Relaxed structures from a DFT study of N on O's site in amorphous In-Ga-Zn oxide (In:Ga:Zn = 5:1:3)

They can include metastable forms and reference structures, such as a clean host or a free molecule. Learned potentials proposed many of the starting structures, and made any amorphous part.

A periodic cell (Ga8In40NO95Zn24, charge +1), relaxed in r2SCAN:
168
Lattice="12.9703 0 0 0 12.9703 0 0 0 12.9703" pbc="T T T"
O 11.639 9.701 0.012
In 3.688 5.099 0.109
Ga 4.901 8.388 0.087
O 7.662 1.019 0.242
O 3.312 2.969 0.2
O 10.914 3.216 0.301
O 3.566 9.605 0.393
O 12.79 12.16 0.539
O 5.398 12.151 0.651
In 6.196 2.919 0.777
Zn 0.884 0.702 0.898
O 0.954 7.786 0.927
O 9.208 11.321 0.886
In 9.168 2.141 1.047
O 10.005 8.021 1.202
O 5.581 5 1.257
In 7.365 12.213 1.341
O 0.783 2.618 1.494
In 7.341 6.291 1.518
O 5.798 7.849 1.626
In 11.069 12.201 1.613
O 12.271 5.638 1.652
O 9.324 5.414 1.843
In 12.704 9.383 1.78
Zn 12.159 3.667 1.905
O 2.96 5.016 2.136
O 2.505 0.442 2.159
O 10.448 1.057 2.159
In 9.274 9.676 2.229
O 5.046 1.946 2.294
In 2.889 2.727 2.3
Zn 3.083 9.426 2.276
O 7.749 3.015 2.354
O 1.418 10.356 2.375
In 4.424 12.587 2.388
In 1.218 6.395 2.624
In 10.68 6.803 2.816
O 7.384 10.459 2.776
O 11.134 10.53 2.888
In 4.72 6.064 3.106
O 2.944 7.606 3.061
O 7.805 0.227 3.154
Zn 5.907 9.222 3.194
O 12.477 7.878 3.333
O 4.385 10.552 3.266
In 1.378 12.079 3.4
O 11.13 3.443 3.58
O 7.069 5.763 3.587
O 12.485 12.907 3.554
In 8.924 4.362 3.657
O 9.2 8.226 3.715
In 6.671 1.853 3.827
Zn 11.292 1.551 3.859
O 0.835 4.891 4.05
O 5.222 0.021 4.281
O 2.779 2.712 4.386
O 5.33 7.792 4.442
In 7.791 11.761 4.597
O 10.249 5.772 4.701
Zn 12.024 4.735 4.783
O 8.266 2.989 5.009
O 3.801 5.49 5.011
O 2.62 12.335 5.037
Ga 2.288 4.378 5.061
In 3.22 7.804 5.129
Ga 12.771 8.512 5.086
O 0.224 10.315 5.109
In 11.573 11.711 5.053
Zn 6.969 6.941 5.167
Ga 9.504 8.957 5.348
In 3.821 1.22 5.449
O 9.64 10.836 5.393
In 4.621 11.159 5.384
O 6.591 10.368 5.529
O 10.855 0.789 5.613
O 1.138 7.406 5.585
O 5.71 2.291 5.685
O 11.126 8.332 5.995
O 3.144 9.769 6.028
O 8.12 0.101 6.267
Zn 9.331 1.911 6.295
Zn 6.963 3.772 6.3
O 8.148 8.102 6.357
In 1.599 11.276 6.538
O 12.22 5.346 6.656
O 6.541 5.606 6.664
In 10.464 6.485 6.839
O 1.887 4.431 6.887
O 12.731 12.147 6.966
O 5.079 12.482 7.027
O 3.314 7.176 7.135
Ga 7.081 9.537 7.134
O 2.878 1.12 7.235
In 6.527 0.996 7.286
In 4.485 5.531 7.301
Zn 9.268 11.949 7.321
Zn 11.871 1.022 7.356
In 1.254 6.423 7.533
O 7.853 2.584 7.591
O 10.636 2.712 7.772
Zn 2.552 2.857 7.93
O 5.5 9.395 7.965
O 8.492 10.369 8.035
O 4.42 3.649 8.065
In 12.359 3.833 8.075
In 3.333 9.058 8.057
O 0.459 2.087 8.161
O 9.272 5.412 8.167
O 1.114 8.388 8.341
O 2.686 11.211 8.359
O 10.599 12.707 8.472
In 7.354 6.171 8.611
In 3.93 0.051 8.728
Zn 12.221 11.5 8.694
O 10.886 7.561 8.799
In 9.033 3.382 9.133
O 5.343 6.664 9.066
O 5.84 1.133 9.296
O 12.782 5.53 9.303
In 9.579 9.133 9.282
O 2.478 5.727 9.435
O 7.72 8.048 9.483
Zn 5.601 8.633 9.733
O 7.174 4.33 9.774
O 11.51 10.073 9.752
O 3.052 1.755 9.866
In 5.258 3.203 9.878
In 12.74 8.363 9.86
Zn 10.816 6.006 9.953
In 0.892 1.254 10.119
O 3.622 9.036 10.104
O 0.603 12.055 10.128
Ga 10.326 0.455 10.165
O 8.859 1.541 10.252
Zn 3.99 6.418 10.42
In 2.4 10.765 10.436
O 11.808 1.417 10.499
Ga 1.196 5.03 10.484
O 10.333 4.301 10.673
O 0.573 3.33 10.883
O 3.949 12.157 10.904
In 7.123 0.821 11.113
O 4.879 4.767 11.305
O 0.988 9.5 11.323
Zn 11.627 3.025 11.422
O 9.294 9.282 11.419
O 7.201 11.76 11.383
O 11.793 7.188 11.497
Zn 7.582 8.346 11.476
O 10.477 12.178 11.48
Zn 6.834 5.097 11.566
O 5.896 9.223 11.727
In 12.345 11.17 11.673
O 5.544 2.062 11.81
In 3.648 1.17 11.867
Zn 5.391 11.152 11.889
Zn 8.943 11.152 11.88
O 9.226 6.623 11.952
O 1.623 1.029 12.127
O 1.498 5.307 12.31
O 3.757 7.093 12.312
N 7.752 6.665 12.376
Ga 10.524 8.283 12.432
Zn 2.174 8.469 12.53
Zn 1.369 3.16 12.669
O 7.9 3.719 12.662
In 9.681 4.804 12.747
Zn 12.932 6.403 12.924

A periodic cell (Ga8In40NO95Zn24, charge +1), relaxed in HSE06:
168
Lattice="12.9703 0 0 0 12.9703 0 0 0 12.9703" pbc="T T T"
O 11.674 9.712 0.006
In 3.701 5.106 0.105
Ga 4.894 8.382 0.08
O 7.682 1.002 0.246
O 3.322 2.986 0.191
O 10.879 3.199 0.315
O 3.56 9.585 0.405
O 12.763 12.212 0.508
O 5.448 12.094 0.692
In 6.199 2.92 0.778
Zn 0.919 0.704 0.879
O 0.957 7.79 0.934
O 9.21 11.306 0.889
In 9.168 2.118 1.072
O 10.082 8.043 1.218
O 5.577 4.994 1.257
In 7.394 12.211 1.373
O 0.8 2.624 1.489
In 7.321 6.278 1.525
O 5.781 7.838 1.624
In 11.078 12.183 1.611
O 12.279 5.637 1.652
In 12.695 9.364 1.793
Zn 12.165 3.667 1.901
O 9.313 5.419 1.852
O 2.97 5.041 2.121
O 2.515 0.436 2.164
O 10.396 0.996 2.189
In 9.292 9.665 2.235
O 5.052 1.954 2.278
In 2.898 2.741 2.279
Zn 3.059 9.439 2.284
O 7.755 3.002 2.357
O 1.389 10.374 2.374
In 4.428 12.584 2.373
In 1.22 6.4 2.62
In 10.685 6.792 2.816
O 7.421 10.448 2.804
O 11.14 10.522 2.872
In 4.703 6.092 3.1
O 2.919 7.619 3.085
O 7.744 0.21 3.192
Zn 5.897 9.237 3.181
O 12.483 7.863 3.343
O 4.377 10.565 3.271
In 1.381 12.091 3.397
O 11.14 3.419 3.57
O 7.059 5.762 3.579
O 12.487 12.883 3.57
In 8.922 4.365 3.655
O 9.228 8.219 3.71
In 6.657 1.862 3.824
Zn 11.283 1.527 3.859
O 0.848 4.913 4.048
O 5.15 0.047 4.273
O 2.789 2.742 4.353
O 5.315 7.797 4.429
In 7.82 11.745 4.62
O 10.258 5.754 4.685
Zn 12.03 4.716 4.767
O 8.263 2.998 5.002
O 3.805 5.507 5.004
Ga 2.297 4.397 5.054
In 3.216 7.809 5.14
Ga 12.763 8.484 5.099
O 0.199 10.285 5.133
In 11.581 11.705 5.069
O 2.582 12.335 5.052
Zn 6.947 6.94 5.16
Ga 9.505 8.938 5.347
In 3.796 1.246 5.412
O 9.654 10.819 5.385
In 4.605 11.19 5.38
O 6.569 10.41 5.541
O 10.848 0.776 5.618
O 1.144 7.41 5.621
O 5.709 2.284 5.674
O 11.113 8.291 5.998
O 3.153 9.774 6.032
O 8.112 0.09 6.289
Zn 9.318 1.909 6.298
Zn 6.961 3.769 6.298
O 8.115 8.126 6.328
In 1.58 11.247 6.526
O 12.222 5.31 6.646
O 6.536 5.608 6.667
In 10.491 6.452 6.843
O 1.908 4.438 6.879
O 12.724 12.122 6.964
O 5.082 12.475 7.043
O 3.33 7.188 7.142
Ga 7.074 9.552 7.124
O 2.92 1.173 7.208
In 6.51 0.998 7.277
Zn 11.865 1.011 7.347
In 4.5 5.554 7.302
Zn 9.254 11.942 7.349
In 1.28 6.414 7.548
O 7.834 2.581 7.599
O 10.621 2.722 7.779
Zn 2.59 2.885 7.95
O 5.509 9.385 7.968
O 8.506 10.34 8.032
O 4.446 3.694 8.095
In 12.358 3.811 8.057
O 9.254 5.409 8.124
In 3.348 9.074 8.053
O 0.436 2.071 8.161
O 2.661 11.231 8.343
O 1.126 8.353 8.37
O 10.595 12.716 8.475
In 7.36 6.18 8.6
In 3.913 0.068 8.699
Zn 12.209 11.511 8.707
O 10.888 7.545 8.805
In 9.036 3.391 9.119
O 5.354 6.666 9.075
O 5.829 1.16 9.289
O 12.773 5.485 9.292
In 9.582 9.108 9.286
O 2.465 5.7 9.433
O 7.737 8.027 9.497
Zn 5.596 8.635 9.739
O 11.503 10.061 9.739
O 3.004 1.736 9.827
O 7.204 4.359 9.779
In 5.338 3.226 9.863
In 12.742 8.385 9.861
Zn 10.855 6.006 9.98
In 0.865 1.259 10.123
O 3.624 9.087 10.086
O 0.59 12.065 10.136
Ga 10.316 0.461 10.165
O 8.849 1.55 10.246
Zn 3.991 6.369 10.408
In 2.397 10.792 10.417
O 11.793 1.416 10.515
Ga 1.181 5.014 10.48
O 10.31 4.313 10.686
O 0.554 3.325 10.9
O 3.944 12.176 10.897
In 7.129 0.824 11.117
O 4.895 4.751 11.304
O 1 9.524 11.304
O 7.203 11.772 11.345
Zn 11.6 3.029 11.422
O 9.305 9.271 11.421
O 10.47 12.16 11.448
O 11.809 7.203 11.495
Zn 7.589 8.337 11.482
Zn 6.841 5.114 11.584
O 5.899 9.216 11.73
In 12.342 11.183 11.671
In 3.647 1.209 11.802
O 5.551 2.053 11.808
Zn 8.935 11.148 11.88
Zn 5.404 11.166 11.882
O 9.224 6.619 12.022
O 1.646 1.045 12.112
O 1.501 5.311 12.293
O 3.766 7.084 12.295
N 7.781 6.672 12.412
Ga 10.548 8.298 12.436
Zn 2.167 8.486 12.525
Zn 1.382 3.17 12.667
O 7.876 3.72 12.671
In 9.653 4.783 12.764
Zn 12.946 6.405 12.928

A periodic cell (Ga8In40NO95Zn24, net moment 1 μB), relaxed in r2SCAN:
168
Lattice="12.9703 0 0 0 12.9703 0 0 0 12.9703" pbc="T T T"
O 11.704 9.661 0.04
Ga 4.903 8.304 0.069
O 7.717 1.085 0.236
In 3.675 5.046 0.171
O 3.391 2.882 0.305
O 10.819 3.502 0.265
O 3.575 9.539 0.305
O 12.761 12.18 0.557
O 5.447 12.125 0.697
In 6.14 2.878 0.797
Zn 0.837 0.735 0.918
O 9.193 11.32 0.894
In 9.203 2.323 0.969
O 0.994 7.822 0.985
O 9.74 8.044 1.223
O 5.542 4.928 1.315
In 7.405 12.295 1.376
O 0.74 2.622 1.526
In 7.274 6.219 1.566
O 5.791 7.821 1.645
In 11.033 12.244 1.624
O 12.282 5.705 1.719
In 12.764 9.412 1.831
Zn 12.119 3.736 1.852
O 9.296 5.46 1.887
O 10.499 1.164 2.033
O 2.506 0.443 2.173
O 2.983 4.982 2.234
Zn 3.072 9.391 2.184
O 5.087 1.87 2.349
O 7.751 3.043 2.336
In 9.219 9.726 2.314
In 2.848 2.709 2.35
O 1.463 10.411 2.378
In 4.431 12.572 2.414
In 1.231 6.381 2.618
In 10.641 6.856 2.826
O 7.336 10.505 2.834
O 11.117 10.562 2.885
O 2.945 7.607 3.092
O 7.904 0.242 3.205
In 4.699 6.032 3.184
Zn 5.864 9.213 3.17
O 4.346 10.53 3.263
O 12.425 7.93 3.367
In 1.384 12.109 3.437
O 12.469 12.917 3.54
O 11.101 3.46 3.552
O 7.005 5.743 3.639
In 8.947 4.368 3.667
Zn 11.268 1.567 3.814
In 6.718 1.857 3.827
O 9.19 8.268 3.787
O 0.842 4.877 4.05
O 5.272 12.935 4.304
O 2.783 2.691 4.431
O 5.316 7.809 4.475
Zn 12.011 4.751 4.729
O 10.228 5.803 4.694
In 7.755 11.773 4.651
O 8.274 2.994 5.009
Ga 2.263 4.361 5.093
O 3.771 5.483 5.088
Ga 12.759 8.509 5.125
O 0.226 10.314 5.103
In 11.568 11.719 5.053
O 2.617 12.339 5.083
Zn 6.964 6.97 5.187
In 3.201 7.824 5.158
Ga 9.5 8.974 5.423
O 9.639 10.851 5.437
In 4.618 11.145 5.389
In 3.853 1.202 5.485
O 10.856 0.806 5.585
O 1.129 7.392 5.602
O 6.589 10.381 5.623
O 5.734 2.276 5.675
O 11.123 8.346 6.063
O 3.161 9.779 6.074
O 8.142 0.093 6.32
Zn 9.349 1.931 6.305
Zn 6.954 3.781 6.295
O 8.13 8.113 6.405
O 12.204 5.34 6.576
In 1.584 11.238 6.572
O 6.518 5.613 6.656
In 10.486 6.468 6.846
O 1.793 4.397 6.907
O 12.709 12.13 6.958
O 5.049 12.525 7.015
O 3.332 7.204 7.173
Ga 7.096 9.541 7.216
In 6.54 0.998 7.294
Zn 11.854 1.021 7.349
O 2.883 1.187 7.26
In 4.484 5.553 7.328
Zn 9.289 11.941 7.374
O 7.855 2.593 7.582
In 1.271 6.446 7.581
O 10.655 2.728 7.761
Zn 2.568 2.912 7.978
O 4.456 3.649 8.022
In 12.441 3.829 7.977
O 9.238 5.4 8.075
In 3.36 9.092 8.119
O 5.535 9.408 8.083
O 8.539 10.349 8.101
O 0.427 2.032 8.184
O 1.182 8.532 8.218
O 2.701 11.267 8.388
O 10.612 12.747 8.513
In 7.352 6.147 8.582
In 3.913 0.1 8.733
Zn 12.237 11.562 8.735
O 10.999 7.567 8.864
In 9.034 3.402 9.113
O 5.363 6.678 9.123
O 12.8 5.506 9.166
O 5.84 1.111 9.293
In 9.655 9.096 9.319
O 2.504 5.622 9.406
O 7.826 7.964 9.494
O 7.131 4.312 9.739
In 12.927 8.481 9.84
Zn 5.579 8.618 9.84
O 11.556 10.082 9.78
O 3.083 1.825 9.905
In 5.207 3.147 9.863
Zn 10.998 6.004 9.963
O 0.581 12.196 10.118
Ga 10.322 0.482 10.221
In 0.817 1.389 10.173
O 8.827 1.537 10.24
O 3.612 9.126 10.178
Zn 3.987 6.291 10.425
In 2.428 10.899 10.484
O 10.197 4.401 10.636
Ga 1.147 5.304 10.607
O 11.743 1.476 10.692
O 0.476 3.505 10.885
O 3.999 12.206 10.978
In 7.113 0.785 11.118
O 0.706 7.1 11.175
O 4.839 4.665 11.32
Zn 11.555 3.199 11.419
Zn 7.678 7.988 11.446
O 0.996 9.77 11.386
O 7.173 11.727 11.423
O 9.27 9.169 11.465
O 10.431 12.106 11.451
Zn 6.752 4.997 11.552
In 12.361 11.224 11.686
O 5.56 2.026 11.818
O 6.046 9.06 11.767
In 3.633 1.189 11.908
Zn 8.9 11.069 11.887
O 11.049 6.695 11.987
Zn 5.398 11.061 11.974
O 1.585 1.122 12.146
O 3.796 7.01 12.287
Zn 2.098 8.333 12.339
O 1.613 5.124 12.525
N 7.803 6.368 12.462
O 7.858 3.775 12.649
Ga 10.515 8.365 12.58
Zn 1.351 3.177 12.679
In 9.628 5.198 12.666
Zn 12.938 6.437 12.929

A periodic cell (Ga8In40NO95Zn24, net moment 1 μB), relaxed in HSE06:
168
Lattice="12.9703 0 0 0 12.9703 0 0 0 12.9703" pbc="T T T"
O 11.739 9.649 0.038
Ga 4.893 8.299 0.067
O 7.723 1.086 0.241
In 3.683 5.048 0.156
O 3.393 2.89 0.295
O 10.794 3.486 0.275
O 3.552 9.505 0.326
O 12.751 12.209 0.534
O 5.495 12.077 0.733
In 6.151 2.876 0.788
Zn 0.871 0.735 0.891
O 9.194 11.317 0.901
In 9.207 2.303 0.987
O 0.984 7.818 0.998
O 9.781 8.054 1.234
O 5.536 4.906 1.289
In 7.432 12.304 1.402
O 0.754 2.626 1.517
In 7.248 6.184 1.574
O 5.775 7.803 1.644
In 11.048 12.222 1.617
O 12.285 5.701 1.728
Zn 12.124 3.733 1.849
O 9.284 5.466 1.9
In 12.755 9.392 1.855
O 10.449 1.106 2.058
O 2.514 0.44 2.171
O 2.998 5.008 2.219
Zn 3.05 9.404 2.204
O 5.1 1.873 2.326
In 2.853 2.726 2.327
O 7.762 3.037 2.334
In 9.233 9.717 2.318
O 1.432 10.418 2.401
In 4.436 12.579 2.394
In 1.235 6.378 2.613
In 10.639 6.851 2.832
O 7.372 10.495 2.861
O 11.123 10.549 2.862
O 2.916 7.617 3.121
O 7.84 0.231 3.243
In 4.685 6.062 3.182
Zn 5.86 9.225 3.159
O 4.346 10.547 3.261
O 12.424 7.916 3.384
In 1.388 12.126 3.43
O 11.103 3.432 3.539
O 6.957 5.74 3.627
O 12.469 12.888 3.558
In 8.97 4.35 3.659
Zn 11.255 1.537 3.815
In 6.703 1.874 3.82
O 9.215 8.265 3.784
O 0.853 4.893 4.045
O 5.185 0 4.295
O 2.795 2.722 4.397
O 5.295 7.823 4.469
Zn 12.017 4.728 4.711
O 10.231 5.782 4.676
In 7.795 11.754 4.67
O 8.277 2.997 5
Ga 2.27 4.382 5.087
O 3.776 5.5 5.083
Ga 12.75 8.477 5.146
O 0.196 10.28 5.145
In 11.581 11.713 5.08
O 2.574 12.342 5.095
Zn 6.938 6.97 5.177
In 3.191 7.832 5.172
Ga 9.503 8.954 5.426
O 9.659 10.832 5.431
In 4.603 11.177 5.378
In 3.832 1.229 5.452
O 10.853 0.793 5.595
O 1.13 7.386 5.647
O 6.569 10.428 5.633
O 5.737 2.275 5.664
O 11.108 8.298 6.07
O 3.169 9.791 6.077
O 8.137 0.075 6.342
Zn 9.341 1.925 6.314
Zn 6.965 3.776 6.293
O 8.097 8.136 6.376
O 12.182 5.274 6.564
In 1.57 11.22 6.565
O 6.525 5.614 6.657
In 10.506 6.427 6.848
O 1.814 4.419 6.898
O 12.709 12.114 6.969
O 5.043 12.53 7.018
O 2.909 1.242 7.23
O 3.358 7.221 7.178
Ga 7.092 9.557 7.2
In 6.526 0.997 7.277
In 4.507 5.576 7.309
Zn 11.849 1.013 7.355
Zn 9.279 11.933 7.41
O 7.844 2.583 7.587
In 1.311 6.442 7.609
O 10.643 2.726 7.78
Zn 2.59 2.948 7.986
O 4.466 3.697 8.04
In 12.427 3.816 7.988
O 9.22 5.39 8.041
In 3.378 9.114 8.113
O 5.548 9.405 8.085
O 8.555 10.316 8.097
O 0.412 2.032 8.191
O 1.211 8.519 8.238
O 2.685 11.295 8.379
O 10.611 12.747 8.527
In 7.36 6.15 8.576
In 3.893 0.127 8.699
Zn 12.233 11.567 8.755
O 11 7.554 8.87
In 9.034 3.403 9.107
O 12.8 5.493 9.148
O 5.379 6.678 9.125
O 5.829 1.13 9.279
In 9.661 9.071 9.326
O 2.483 5.633 9.409
O 7.85 7.933 9.515
O 7.147 4.321 9.732
In 5.262 3.161 9.837
In 12.941 8.49 9.834
Zn 5.582 8.621 9.841
O 11.56 10.062 9.777
O 3.053 1.812 9.873
Zn 11.025 6.01 9.994
O 0.575 12.203 10.134
Ga 10.322 0.482 10.231
In 0.798 1.393 10.174
O 8.827 1.538 10.245
O 3.629 9.172 10.157
Zn 3.992 6.264 10.408
In 2.435 10.92 10.47
O 10.184 4.41 10.637
Ga 1.133 5.309 10.608
O 11.736 1.48 10.695
O 0.456 3.518 10.894
O 3.989 12.224 10.993
In 7.118 0.792 11.116
O 0.669 7.097 11.169
O 4.833 4.644 11.298
Zn 11.532 3.201 11.415
O 1.014 9.779 11.362
O 7.187 11.745 11.386
O 10.446 12.092 11.439
Zn 6.738 5.009 11.539
Zn 7.681 7.997 11.463
O 9.283 9.166 11.472
In 12.371 11.213 11.688
O 5.57 2.024 11.812
O 6.042 9.059 11.777
In 3.633 1.227 11.855
Zn 8.905 11.074 11.891
O 11.036 6.686 12.01
Zn 5.422 11.088 11.961
O 1.6 1.147 12.125
O 3.809 7.001 12.27
Zn 2.086 8.343 12.352
O 1.627 5.135 12.511
N 7.809 6.354 12.495
Ga 10.53 8.37 12.585
Zn 1.358 3.19 12.67
O 7.854 3.804 12.654
In 9.629 5.193 12.684
Zn 12.938 6.436 12.937

A periodic cell (Ga8In40NO95Zn24, charge -1), relaxed in r2SCAN:
168
Lattice="12.9703 0 0 0 12.9703 0 0 0 12.9703" pbc="T T T"
O 11.717 9.666 0.032
Ga 4.871 8.335 0.06
O 7.745 0.951 0.236
In 3.687 5.049 0.163
O 3.363 2.893 0.286
O 10.83 3.529 0.25
O 3.496 9.511 0.316
O 12.771 12.178 0.561
O 5.473 12.044 0.697
In 6.185 2.893 0.78
Zn 0.824 0.749 0.913
In 9.183 2.304 0.887
O 9.189 11.275 0.897
O 0.964 7.812 0.994
O 5.544 4.924 1.312
O 9.828 8.064 1.262
In 7.41 12.251 1.432
O 0.738 2.626 1.526
In 7.267 6.264 1.518
In 11.013 12.242 1.581
O 12.291 5.692 1.744
O 5.727 7.832 1.655
Zn 12.092 3.725 1.834
In 12.741 9.403 1.841
O 9.289 5.463 1.887
O 10.492 1.168 1.992
O 2.51 0.444 2.156
O 2.988 4.985 2.229
Zn 3.047 9.383 2.197
O 5.093 1.859 2.307
In 2.86 2.714 2.336
O 7.76 2.999 2.344
In 9.237 9.713 2.346
O 1.436 10.397 2.416
In 4.434 12.574 2.378
In 1.232 6.365 2.615
In 10.648 6.828 2.835
O 7.346 10.484 2.866
O 11.117 10.594 2.898
O 2.93 7.603 3.102
O 7.917 0.222 3.246
In 4.713 6.049 3.167
Zn 5.847 9.213 3.167
O 4.334 10.536 3.255
O 12.415 7.93 3.385
In 1.385 12.125 3.424
O 11.1 3.449 3.549
O 12.476 12.933 3.542
In 8.936 4.352 3.635
O 6.988 5.773 3.608
Zn 11.247 1.555 3.788
In 6.714 1.846 3.819
O 9.195 8.254 3.812
O 0.848 4.875 4.065
O 5.251 12.945 4.28
O 2.796 2.696 4.418
O 5.309 7.827 4.489
Zn 12.012 4.725 4.733
O 10.227 5.779 4.701
In 7.774 11.759 4.686
O 8.273 3.005 5.01
In 11.566 11.72 5.037
Ga 2.279 4.365 5.092
O 3.786 5.488 5.078
Ga 12.754 8.497 5.139
O 0.209 10.3 5.129
O 2.605 12.339 5.083
Zn 6.961 6.969 5.181
In 3.199 7.818 5.163
Ga 9.5 8.962 5.447
O 9.647 10.839 5.45
In 4.608 11.152 5.373
In 3.852 1.203 5.48
O 10.841 0.802 5.572
O 1.127 7.385 5.618
O 6.575 10.391 5.638
O 5.736 2.279 5.666
O 11.121 8.327 6.083
O 3.161 9.779 6.074
O 8.142 0.089 6.348
Zn 9.343 1.936 6.3
Zn 6.96 3.792 6.291
O 8.116 8.113 6.413
O 12.207 5.314 6.584
In 1.577 11.229 6.57
O 6.524 5.62 6.661
In 10.486 6.444 6.846
O 1.835 4.413 6.909
O 12.71 12.144 6.952
O 5.036 12.543 6.995
O 3.336 7.205 7.175
Ga 7.09 9.542 7.223
In 6.534 1.009 7.298
Zn 11.85 1.026 7.334
O 2.878 1.204 7.252
In 4.49 5.552 7.322
Zn 9.293 11.946 7.403
O 7.849 2.6 7.579
In 1.281 6.442 7.592
O 10.646 2.727 7.753
Zn 2.583 2.925 7.992
O 4.472 3.652 8.032
In 12.42 3.83 8.017
O 9.219 5.403 8.068
In 3.37 9.092 8.121
O 5.532 9.423 8.093
O 8.546 10.341 8.091
O 0.419 2.04 8.173
O 1.185 8.534 8.221
O 2.699 11.272 8.384
O 10.623 12.752 8.524
In 7.352 6.164 8.612
In 3.905 0.11 8.725
Zn 12.246 11.568 8.729
O 10.987 7.57 8.878
In 9.03 3.404 9.113
O 5.357 6.685 9.106
O 12.805 5.522 9.171
O 5.829 1.121 9.29
In 9.634 9.093 9.34
O 2.509 5.633 9.416
O 7.79 7.993 9.533
O 7.141 4.312 9.747
In 12.917 8.49 9.834
O 11.549 10.096 9.771
O 3.056 1.825 9.891
In 5.249 3.161 9.869
Zn 5.612 8.624 9.85
Zn 11.007 6.025 10
O 0.583 12.202 10.114
Ga 10.333 0.493 10.228
In 0.817 1.393 10.164
O 8.831 1.531 10.217
O 3.624 9.131 10.173
Zn 4.012 6.281 10.427
In 2.441 10.894 10.486
O 10.209 4.399 10.609
Ga 1.154 5.321 10.619
O 11.747 1.507 10.671
O 0.488 3.518 10.877
O 3.999 12.22 10.967
In 7.131 0.795 11.134
O 0.691 7.112 11.181
O 4.852 4.654 11.322
O 7.199 11.72 11.272
Zn 11.567 3.222 11.43
O 0.994 9.774 11.37
Zn 7.682 8.056 11.545
O 9.297 9.219 11.47
O 10.451 12.146 11.493
Zn 6.791 5.02 11.575
In 12.369 11.225 11.682
O 5.556 2.004 11.828
O 6.011 9.127 11.781
In 3.621 1.207 11.89
Zn 5.45 11.097 11.909
Zn 8.896 11.111 11.884
O 11.037 6.688 11.997
O 1.576 1.12 12.139
O 3.799 7.01 12.276
Zn 2.065 8.321 12.347
N 7.79 6.418 12.448
O 1.608 5.14 12.534
O 7.91 3.619 12.639
In 9.535 5.174 12.632
Ga 10.514 8.366 12.58
Zn 1.344 3.19 12.679
Zn 12.902 6.43 12.937
